Relaxed structures: P63/mmc Ti(10-10) on Pna21 BeSiN2(100)

2 cells of Ti(10-10) on 1 of BeSiN2(100), with [0001] along [001]; the film is strained by +0.8% and −2.1% in the plane and +1.1% along its normal. The learned potential PET-MAD placed the film on the substrate, for up to three pairs of terminations. DFT then relaxed up to 6 Å on each side of the interface, with the rest of the substrate held and the rest of the film rigid, and the same atoms of each slab alone.

The interface (Be14N28Si14Ti20), relaxed in r2SCAN+rVV10:
76
Lattice="4.6722 0 0 0 5.7387 0 0 0 43.2" pbc="T T F"
N 0.602 2.176 7.545
N 0.629 5.062 7.52
Be 2.174 5.041 7.742
Si 2.223 2.17 7.754
Be 0.018 0.682 8.163
N 2.963 3.613 8.182
Si 0.049 3.678 8.22
N 2.925 0.734 8.314
N 0.558 3.598 9.949
N 0.606 0.715 10.03
Si 2.331 0.709 10
Be 2.303 3.599 10.06
N 2.906 2.142 10.793
Be 0.014 2.16 10.776
Si 0.022 5.018 10.794
N 2.938 5.03 10.77
Si 2.339 2.152 12.441
N 0.564 5.003 12.44
N 0.59 2.169 12.469
Be 2.338 5.02 12.452
Be 0.002 0.719 13.273
N 2.9 0.735 13.285
Si 0.003 3.587 13.284
N 2.926 3.57 13.256
Si 2.339 0.718 14.925
N 0.564 3.605 14.925
Be 2.338 3.588 14.937
N 0.59 0.701 14.953
N 2.926 5.038 15.741
N 2.9 2.134 15.77
Be 0.002 2.151 15.757
Si 0.003 5.021 15.769
N 0.59 2.169 17.438
Si 2.339 2.152 17.41
N 0.564 5.003 17.41
Be 2.338 5.02 17.422
Be 0.002 0.719 18.242
N 2.926 3.57 18.226
N 2.9 0.735 18.254
Si 0.003 3.587 18.254
N 0.584 0.699 19.931
Si 2.33 0.716 19.882
N 0.56 3.603 19.902
Be 2.331 3.585 19.897
N 2.894 2.13 20.716
Be 4.659 2.157 20.741
N 2.923 5.039 20.694
Si 0.003 5.015 20.762
Si 2.301 2.14 22.339
Be 2.31 5.031 22.301
N 0.546 2.187 22.449
N 0.53 5.02 22.412
Be 4.547 0.739 23.127
N 2.786 3.603 23.144
N 2.814 0.763 23.329
Si 4.527 3.617 23.399
Ti 1.584 5.083 24.619
Ti 1.532 2.147 24.744
Ti 3.947 0.738 25.568
Ti 4.237 3.639 25.95
Ti 1.765 0.714 27.258
Ti 1.908 3.611 27.344
Ti 4.213 2.171 28.273
Ti 4.202 5.037 28.299
Ti 1.85 2.166 29.908
Ti 1.85 5.036 29.908
Ti 4.188 0.739 30.824
Ti 4.188 3.608 30.824
Ti 1.844 0.729 32.462
Ti 1.844 3.599 32.462
Ti 4.18 2.17 33.369
Ti 4.18 5.039 33.369
Ti 1.846 2.151 34.907
Ti 1.846 5.02 34.907
Ti 4.179 0.727 35.776
Ti 4.179 3.596 35.776

The strained slab of P63/mmc Ti(10-10) alone (Ti20), relaxed in r2SCAN+rVV10:
20
Lattice="4.6722 0 0 0 5.7387 0 0 0 24" pbc="T T F"
Ti 1.583 2.131 6.535
Ti 1.585 4.998 6.535
Ti 3.925 0.696 7.414
Ti 3.923 3.566 7.414
Ti 1.588 0.695 8.967
Ti 1.589 3.565 8.967
Ti 3.925 2.132 9.905
Ti 3.925 5.001 9.905
Ti 1.59 2.127 11.54
Ti 1.59 4.997 11.54
Ti 3.928 0.7 12.456
Ti 3.928 3.569 12.456
Ti 1.584 0.69 14.094
Ti 1.584 3.56 14.094
Ti 3.92 2.131 15.001
Ti 3.92 5 15.001
Ti 1.585 2.112 16.539
Ti 1.585 4.981 16.539
Ti 3.918 0.688 17.408
Ti 3.918 3.557 17.408
